Relaxed structures from a DFT study of iPrOH adsorbed on amorphous SiO2 with 4.1 F per nm²

They can include metastable forms and reference structures, such as a clean host or a free molecule. Learned potentials proposed many of the starting structures, and made any amorphous part.

A slab (C3F6H14O55Si29), relaxed in r2SCAN+rVV10 with the first 34 atoms held:
107
Lattice="12.0481 0 0 -0.1842 12.0409 0 0 0 31" pbc="T T F"
H 6.495 8.504 5
H 1.397 2.37 5.221
H 5.891 4.253 5.189
H 11.44 11.547 5.236
O 0.269 11.591 5.618
O 0.771 2.226 5.933
O 8.161 3.645 6.092
H 10.633 4.226 6.212
Si 6.606 3.958 6.436
Si 6.571 8.685 6.449
Si 0.771 0.764 6.654
O 7.192 10.182 6.744
H 2.94 4.14 6.884
Si 9.444 3.98 7.027
O 5.941 2.668 7.147
O 7.549 7.546 7.092
O 5.076 8.57 7.086
O 2.237 0.405 7.21
O 6.488 5.182 7.481
O 9.145 0.083 7.704
O 11.695 0.874 7.784
O 9.067 5.368 7.81
O 3.884 10.753 7.875
O 9.703 2.679 7.951
Si 7.654 6.183 7.968
Si 7.948 10.878 8
Si 3.326 0.06 8.346
Si 10.2 1.178 8.301
Si 4.285 9.267 8.312
O 8.806 9.659 8.647
O 2.967 8.441 8.835
O 6.863 11.426 9.101
O 5.329 9.28 9.562
O 2.308 11.819 9.685
Si 3.011 4.296 8.325
O 2.997 5.889 8.48
O 4.47 1.165 8.66
Si 5.357 2.518 8.66
O 4.382 3.751 8.989
O 1.802 3.554 9.108
O 7.306 6.455 9.52
Si 2.833 7.025 9.587
O 6.539 2.623 9.779
O 10.355 1.11 9.903
Si 9.182 9.483 10.224
O 1.401 6.779 10.31
O 11.745 3.302 10.542
O 10.659 10.025 10.515
Si 1.317 3.315 10.638
O 4.121 7.044 10.591
O 9.051 3.198 10.746
O 9.002 7.966 10.735
Si 7.106 11.505 10.708
Si 10.468 2.39 10.902
Si 4.966 8.403 10.923
Si 7.62 2.454 10.969
Si 7.657 7.087 10.955
Si 2.001 0.288 11.132
O 7.966 0.879 11.055
O 8.145 10.354 11.099
O 1.954 1.919 11.198
O 0.321 11.806 11.364
O 6.402 7.958 11.522
O 1.781 4.567 11.576
O 5.853 11.378 11.731
Si 1.247 6.095 11.795
Si 11.399 10.616 11.824
O 4.012 9.28 11.884
O 7.973 5.937 12.038
O 2.756 11.633 12.257
O 10.73 1.865 12.396
O 0.189 9.364 12.4
O 7.106 2.83 12.464
O 11.803 6.009 12.453
H 4.107 4.765 12.729
O 1.966 7.259 12.686
O 10.346 11.291 12.878
Si 3.365 10.3 12.964
Si 1.152 8.493 13.374
Si 5.907 11.4 13.372
Si 10.276 0.749 13.459
H 3.011 2.625 13.514
Si 8.566 5.738 13.512
F 9.185 4.29 13.607
Si 7.382 1.952 13.811
C 4.362 5.002 13.764
O 6.208 0.855 13.934
O 8.76 1.111 13.872
H 4.383 6.087 13.881
Si 11.328 6.491 13.939
O 9.741 6.785 13.86
O 2.273 9.533 13.889
F 7.13 10.537 13.852
O 4.551 10.772 13.945
H 5.36 4.618 13.972
O 0.127 7.785 14.426
C 3.266 2.873 14.547
O 2.092 5.002 14.476
F 7.431 5.872 14.578
F 11.17 0.898 14.742
C 3.366 4.378 14.716
H 4.213 2.391 14.797
F 7.264 2.917 15.038
H 1.439 4.573 15.036
F 11.51 5.334 14.996
H 2.498 2.453 15.203
H 3.67 4.607 15.747

A slab (C3F6H14O55Si29), relaxed in r2SCAN+rVV10 with the first 34 atoms held:
107
Lattice="12.0481 0 0 -0.1842 12.0409 0 0 0 31" pbc="T T F"
H 6.495 8.504 5
H 1.397 2.37 5.221
H 5.891 4.253 5.189
H 11.44 11.547 5.236
O 0.269 11.591 5.618
O 0.771 2.226 5.933
O 8.161 3.645 6.092
H 10.633 4.226 6.212
Si 6.606 3.958 6.436
Si 6.571 8.685 6.449
Si 0.771 0.764 6.654
O 7.192 10.182 6.744
H 2.94 4.14 6.884
Si 9.444 3.98 7.027
O 5.941 2.668 7.147
O 7.549 7.546 7.092
O 5.076 8.57 7.086
O 2.237 0.405 7.21
O 6.488 5.182 7.481
O 9.145 0.083 7.704
O 11.695 0.874 7.784
O 9.067 5.368 7.81
O 3.884 10.753 7.875
O 9.703 2.679 7.951
Si 7.654 6.183 7.968
Si 7.948 10.878 8
Si 3.326 0.06 8.346
Si 10.2 1.178 8.301
Si 4.285 9.267 8.312
O 8.806 9.659 8.647
O 2.967 8.441 8.835
O 6.863 11.426 9.101
O 5.329 9.28 9.562
O 2.308 11.819 9.685
Si 2.996 4.297 8.329
O 3.008 5.893 8.468
O 4.476 1.159 8.657
Si 5.351 2.518 8.658
O 4.364 3.74 8.988
O 1.773 3.609 9.136
O 7.314 6.459 9.52
Si 2.844 7.025 9.575
O 6.532 2.633 9.776
O 10.349 1.109 9.904
Si 9.183 9.49 10.225
O 1.395 6.818 10.28
O 10.658 10.043 10.508
O 11.747 3.28 10.594
O 4.124 7.036 10.587
O 9.045 3.194 10.747
Si 1.319 3.319 10.675
O 9.008 7.974 10.742
Si 7.099 11.503 10.708
Si 10.456 2.376 10.919
Si 4.97 8.396 10.92
Si 7.611 2.456 10.967
Si 7.668 7.087 10.957
Si 2.004 0.301 11.13
O 7.95 0.88 11.051
O 2.016 1.927 11.146
O 8.143 10.358 11.102
O 0.314 11.839 11.358
O 6.405 7.95 11.521
O 1.757 4.602 11.6
Si 1.191 6.121 11.736
O 5.844 11.366 11.729
Si 11.411 10.631 11.811
O 4.001 9.261 11.879
O 7.996 5.931 12.03
O 0.225 9.371 12.347
O 2.743 11.615 12.254
O 10.668 1.84 12.415
O 11.726 6.084 12.352
O 7.088 2.826 12.462
O 1.927 7.195 12.724
O 10.362 11.267 12.893
Si 3.351 10.282 12.957
Si 1.132 8.484 13.357
Si 5.881 11.399 13.37
Si 10.229 0.716 13.468
H 3.248 2.216 13.517
Si 8.543 5.671 13.511
F 9.174 4.226 13.583
O 8.696 1.046 13.85
Si 7.346 1.932 13.803
O 1.283 2.503 13.795
O 6.143 0.863 13.92
Si 11.314 6.476 13.887
O 9.717 6.694 13.935
O 2.267 9.501 13.884
F 7.109 10.553 13.867
O 4.534 10.75 13.941
H 2.931 4.59 14.117
C 2.601 2.47 14.363
O 0.067 7.801 14.385
H 0.656 2.636 14.516
F 7.37 5.772 14.537
F 11.062 0.884 14.794
F 11.699 5.285 14.842
C 2.999 3.834 14.9
H 2.367 0.425 15.014
F 7.262 2.885 15.043
H 4.024 3.82 15.277
C 2.701 1.383 15.416
H 2.34 4.127 15.723
H 3.728 1.272 15.768
H 2.071 1.627 16.277

A slab (C3F6H14O55Si29), relaxed in r2SCAN+rVV10 with the first 34 atoms held:
107
Lattice="12.0481 0 0 -0.1842 12.0409 0 0 0 31" pbc="T T F"
H 6.495 8.504 5
H 1.397 2.37 5.221
H 5.891 4.253 5.189
H 11.44 11.547 5.236
O 0.269 11.591 5.618
O 0.771 2.226 5.933
O 8.161 3.645 6.092
H 10.633 4.226 6.212
Si 6.606 3.958 6.436
Si 6.571 8.685 6.449
Si 0.771 0.764 6.654
O 7.192 10.182 6.744
H 2.94 4.14 6.884
Si 9.444 3.98 7.027
O 5.941 2.668 7.147
O 7.549 7.546 7.092
O 5.076 8.57 7.086
O 2.237 0.405 7.21
O 6.488 5.182 7.481
O 9.145 0.083 7.704
O 11.695 0.874 7.784
O 9.067 5.368 7.81
O 3.884 10.753 7.875
O 9.703 2.679 7.951
Si 7.654 6.183 7.968
Si 7.948 10.878 8
Si 3.326 0.06 8.346
Si 10.2 1.178 8.301
Si 4.285 9.267 8.312
O 8.806 9.659 8.647
O 2.967 8.441 8.835
O 6.863 11.426 9.101
O 5.329 9.28 9.562
O 2.308 11.819 9.685
Si 3.017 4.298 8.329
O 3.026 5.893 8.469
O 4.471 1.163 8.659
Si 5.36 2.513 8.66
O 4.382 3.744 8.99
O 1.803 3.599 9.146
O 7.316 6.455 9.52
Si 2.856 7.025 9.576
O 6.537 2.621 9.781
O 10.346 1.099 9.902
Si 9.184 9.48 10.22
O 1.4 6.793 10.265
O 11.736 3.283 10.548
O 10.662 10.033 10.484
O 4.122 7.041 10.6
Si 1.305 3.314 10.663
O 9.018 7.963 10.737
Si 7.103 11.493 10.71
O 9.045 3.184 10.752
Si 10.457 2.371 10.909
Si 4.975 8.403 10.931
Si 7.612 2.445 10.976
Si 7.667 7.089 10.956
Si 2.004 0.291 11.134
O 7.955 0.87 11.057
O 8.152 10.352 11.099
O 1.965 1.926 11.209
O 0.314 11.827 11.343
O 6.423 7.977 11.503
O 1.702 4.583 11.63
Si 1.158 6.117 11.72
O 5.852 11.353 11.733
Si 11.406 10.621 11.788
O 3.979 9.28 11.851
O 7.981 5.93 12.032
O 11.694 6.115 12.325
O 0.222 9.362 12.32
O 2.736 11.618 12.264
O 10.723 1.838 12.4
O 7.098 2.816 12.473
O 1.903 7.19 12.712
O 10.359 11.262 12.865
Si 3.356 10.28 12.96
Si 1.117 8.496 13.35
H 3.729 7.023 13.382
Si 5.896 11.378 13.377
Si 10.265 0.715 13.455
F 9.23 4.222 13.52
Si 8.555 5.649 13.497
O 8.741 1.059 13.845
Si 7.373 1.92 13.812
O 6.186 0.839 13.93
H 5.113 4.549 13.876
Si 11.297 6.492 13.873
O 9.703 6.697 13.933
O 4.551 7.125 13.879
O 2.256 9.502 13.873
F 7.121 10.523 13.862
O 4.537 10.751 13.941
H 3.353 4.658 14.052
O 0.048 7.818 14.372
C 4.309 4.809 14.565
F 7.416 5.68 14.561
F 11.142 0.859 14.748
F 11.723 5.297 14.801
F 7.302 2.874 15.049
C 4.445 6.255 15.016
H 4.344 4.125 15.415
H 2.336 6.51 15.44
H 5.389 6.384 15.545
C 3.302 6.681 15.924
H 3.386 7.738 16.176
H 3.307 6.101 16.849

A slab (C3F6H14O55Si29), relaxed in r2SCAN+rVV10 with the first 34 atoms held:
107
Lattice="12.0481 0 0 -0.1842 12.0409 0 0 0 31" pbc="T T F"
H 6.495 8.504 5
H 1.397 2.37 5.221
H 5.891 4.253 5.189
H 11.44 11.547 5.236
O 0.269 11.591 5.618
O 0.771 2.226 5.933
O 8.161 3.645 6.092
H 10.633 4.226 6.212
Si 6.606 3.958 6.436
Si 6.571 8.685 6.449
Si 0.771 0.764 6.654
O 7.192 10.182 6.744
H 2.94 4.14 6.884
Si 9.444 3.98 7.027
O 5.941 2.668 7.147
O 7.549 7.546 7.092
O 5.076 8.57 7.086
O 2.237 0.405 7.21
O 6.488 5.182 7.481
O 9.145 0.083 7.704
O 11.695 0.874 7.784
O 9.067 5.368 7.81
O 3.884 10.753 7.875
O 9.703 2.679 7.951
Si 7.654 6.183 7.968
Si 7.948 10.878 8
Si 3.326 0.06 8.346
Si 10.2 1.178 8.301
Si 4.285 9.267 8.312
O 8.806 9.659 8.647
O 2.967 8.441 8.835
O 6.863 11.426 9.101
O 5.329 9.28 9.562
O 2.308 11.819 9.685
Si 2.988 4.29 8.332
O 2.985 5.886 8.479
O 4.475 1.16 8.657
Si 5.351 2.519 8.659
O 4.363 3.742 8.987
O 1.772 3.587 9.136
O 7.31 6.46 9.518
Si 2.837 7.028 9.578
O 6.531 2.634 9.78
O 10.352 1.11 9.904
Si 9.185 9.486 10.223
O 1.388 6.843 10.29
O 10.663 10.032 10.501
O 11.745 3.286 10.604
O 4.122 7.035 10.585
Si 1.319 3.317 10.68
O 9.006 7.971 10.742
Si 7.1 11.499 10.708
O 9.045 3.191 10.753
Si 10.458 2.375 10.922
Si 4.967 8.395 10.919
Si 7.609 2.453 10.97
Si 7.664 7.087 10.955
Si 2.006 0.298 11.133
O 7.95 0.877 11.05
O 8.149 10.357 11.1
O 2.007 1.923 11.158
O 0.316 11.832 11.358
O 6.403 7.95 11.521
O 1.772 4.616 11.575
Si 1.194 6.125 11.738
O 5.848 11.356 11.73
Si 11.415 10.62 11.804
O 3.998 9.257 11.88
O 7.986 5.924 12.025
O 0.23 9.361 12.342
O 2.742 11.609 12.255
O 10.674 1.831 12.416
O 11.731 6.074 12.361
O 7.092 2.818 12.468
O 1.93 7.189 12.736
O 10.361 11.252 12.884
Si 3.351 10.279 12.959
H 3.628 3.079 13.053
Si 1.134 8.482 13.36
Si 5.886 11.384 13.372
Si 10.233 0.699 13.463
Si 8.539 5.674 13.504
F 9.186 4.236 13.58
O 8.704 1.035 13.848
Si 7.352 1.92 13.806
O 1.106 2.801 13.755
O 6.16 0.844 13.925
Si 11.3 6.488 13.884
O 9.705 6.713 13.915
O 2.267 9.499 13.888
F 7.11 10.527 13.863
O 4.535 10.745 13.943
C 3.456 2.821 14.099
H 3.471 1.734 14.196
H 0.261 2.973 14.184
O 0.062 7.804 14.386
H 2.127 4.463 14.461
F 7.371 5.766 14.537
C 2.131 3.368 14.586
H 4.275 3.232 14.694
F 11.075 0.867 14.781
F 11.656 5.3 14.858
F 7.278 2.874 15.045
C 1.872 3.035 16.043
H 1.876 1.952 16.186
H 0.902 3.423 16.363
H 2.637 3.476 16.684
